Relaxed surfaces of SiGe4Te5 (R3m)

Miller indices refer to the conventional cell with roughly a = 4.1 Å, c = 54.1 Å. A slab's termination, or an adsorbate's site, needn't be the most stable one. Unless it was free, the lattice is the bulk crystal's, which may come from another functional.

A (1 0 -1 10) slab (16 Ge, 4 Si and 20 Te atoms), relaxed in r2SCAN+rVV10 with the first 20 atoms held:
40
Lattice="4.1472 0 0 0 21.5217 0 0 0 23.5089" pbc="T T F"
Ge 2.074 2.996 10.139
Ge 2.074 7.336 10.115
Si 2.074 11.532 10.187
Ge 2.074 15.831 10.191
Ge 2.074 20.176 10.164
Te 0 0.536 10.345
Te 0 4.88 10.318
Te 0 9.232 10.286
Te 0 13.352 10.41
Te 0 17.713 10.372
Ge 0 0.652 13.148
Ge 0 4.994 13.124
Ge 0 9.334 13.099
Si 0 13.53 13.172
Ge 0 17.829 13.176
Te 2.074 2.534 13.329
Te 2.074 6.878 13.303
Te 2.074 11.23 13.271
Te 2.074 15.35 13.394
Te 2.074 19.711 13.356
Te 2.074 2.682 7.334
Te 2.074 7.067 7.319
Te 2.074 11.219 7.413
Te 2.074 15.519 7.387
Te 2.074 19.851 7.36
Ge 0 5.241 7.531
Ge 0 0.869 7.552
Si 0 9.494 7.584
Ge 0 13.71 7.606
Ge 0 18.041 7.58
Ge 2.074 7.2 16.037
Ge 2.074 11.496 16.018
Te 0 13.302 16.041
Si 2.074 15.711 16.042
Te 0 0.323 16.118
Ge 2.074 2.872 16.063
Te 0 4.678 16.089
Te 0 9.009 16.058
Te 0 17.437 16.124
Ge 2.074 20.041 16.092

A (11-20) slab (20 Ge, 5 Si and 25 Te atoms), relaxed in r2SCAN+rVV10:
50
Lattice="7.1832 0 0 2.3944 17.8845 0 0 0 22.5544" pbc="T T F"
Te 4.678 8.664 7.138
Te 2.29 1.405 7.217
Te 7.068 5.04 7.157
Te 2.293 12.291 7.154
Te 7.081 15.917 7.205
Ge 4.923 3.548 7.332
Ge 2.529 7.166 7.319
Ge 7.333 10.777 7.312
Ge 4.953 14.374 7.331
Si 0.173 0.016 7.406
Ge 5.974 7.089 9.042
Ge 3.595 10.681 9.044
Ge 1.179 3.489 9.089
Ge 8.403 14.282 9.079
Si 5.993 17.755 9.066
Te 5.882 1.54 9.183
Te 3.486 5.181 9.16
Te 8.283 8.788 9.153
Te 5.906 12.381 9.151
Te 3.534 15.996 9.186
Si 0.189 0.067 11.277
Te 2.317 1.428 11.277
Ge 4.932 3.6 11.277
Te 7.103 5.056 11.277
Ge 2.541 7.233 11.277
Te 4.722 8.663 11.277
Ge 7.338 10.839 11.277
Te 2.337 12.271 11.277
Ge 4.954 14.435 11.277
Te 7.105 15.921 11.277
Te 5.882 1.54 13.372
Te 3.486 5.181 13.394
Te 8.283 8.788 13.401
Te 5.906 12.381 13.403
Te 3.534 15.996 13.369
Ge 1.179 3.489 13.465
Ge 5.974 7.089 13.512
Ge 3.595 10.681 13.51
Ge 8.403 14.282 13.476
Si 5.993 17.755 13.488
Si 0.173 0.016 15.148
Ge 4.923 3.548 15.222
Ge 2.529 7.166 15.235
Ge 7.333 10.777 15.242
Ge 4.953 14.374 15.223
Te 2.29 1.405 15.337
Te 7.081 15.917 15.349
Te 7.068 5.04 15.397
Te 4.678 8.664 15.416
Te 2.293 12.291 15.4

A (0001) slab (4 Ge, 1 Si and 5 Te atoms), relaxed in r2SCAN+rVV10 with the first 4 atoms held:
10
Lattice="4.1472 0 0 -2.0736 3.5916 0 0 0 29.9631" pbc="T T F"
Te 0 0 12.219
Ge 0 2.394 14.378
Te 2.074 1.197 15.844
Ge 0 0 17.998
Ge 0 0 7.057
Te 0 2.394 8.513
Ge 2.074 1.197 10.782
Te 0 2.394 19.443
Si 2.074 1.197 21.486
Te 0 0 22.834

A (10-17) slab (16 Ge, 4 Si and 20 Te atoms), relaxed in r2SCAN+rVV10 with the first 14 atoms held:
40
Lattice="4.1472 0 0 -2.0736 19.7506 0 0 0 27.1105" pbc="T T F"
Te 2.074 7.333 11.475
Ge 0 9.796 11.643
Te 2.074 11.631 12.105
Ge 0 14.09 12.275
Te 2.074 15.938 12.732
Si 0 18.227 12.981
Te 0 0.241 13.476
Ge 2.074 2.725 13.634
Te 0 4.558 14.098
Ge 2.074 7.024 14.264
Te 0 8.857 14.727
Ge 2.074 11.319 14.896
Te 0 13.155 15.357
Ge 2.074 15.614 15.528
Ge 0 18.917 7.377
Te 0 0.953 7.53
Ge 2.074 3.7 8.002
Te 0 5.492 8.181
Ge 2.074 8.011 8.756
Te 0 9.858 8.811
Ge 2.074 12.355 9.395
Te 0 14.207 9.452
Si 2.074 16.517 10.064
Te 0 18.307 10.168
Ge 0 1.01 10.503
Te 2.074 2.899 10.688
Ge 0 5.42 11.163
Te 0 17.49 15.844
Si 0 0.101 16.502
Te 2.074 1.896 16.622
Ge 0 4.479 17.098
Te 2.074 6.276 17.244
Ge 0 8.783 17.487
Te 2.074 10.576 17.775
Ge 0 13.078 18.098
Te 2.074 14.89 18.356
Ge 0 17.361 18.633
Te 2.074 19.142 19.094
Si 2.074 1.906 19.343
Te 0 3.571 19.758

A (10-14) slab (12 Ge, 3 Si and 15 Te atoms), relaxed in r2SCAN+rVV10 with the first 10 atoms held:
30
Lattice="4.1472 0 0 0 18.5146 0 0 0 24.0759" pbc="T T F"
Ge 2.074 3.139 10.599
Te 2.074 12.176 10.658
Ge 0 14.566 11.258
Te 0 4.862 11.377
Ge 2.074 7.261 11.974
Te 2.074 16.305 12.031
Si 0 0 12.679
Te 0 8.984 12.752
Ge 2.074 11.378 13.351
Te 2.074 1.651 13.477
Te 0 11.238 7.185
Ge 0 1.843 7.461
Te 2.074 3.631 7.813
Ge 2.074 12.992 7.953
Te 0 15.311 8.656
Ge 0 6.117 8.902
Te 2.074 7.951 9.294
Si 2.074 17.18 9.412
Ge 0 10.449 9.768
Te 0 0.65 10.008
Te 0 13.054 14.129
Ge 0 4.096 14.463
Ge 2.074 15.681 14.808
Te 2.074 5.931 15.144
Ge 0 7.977 15.262
Te 0 17.358 15.383
Si 2.074 1.175 16.123
Te 2.074 10.019 16.274
Ge 0 11.836 16.6
Te 0 2.767 16.864
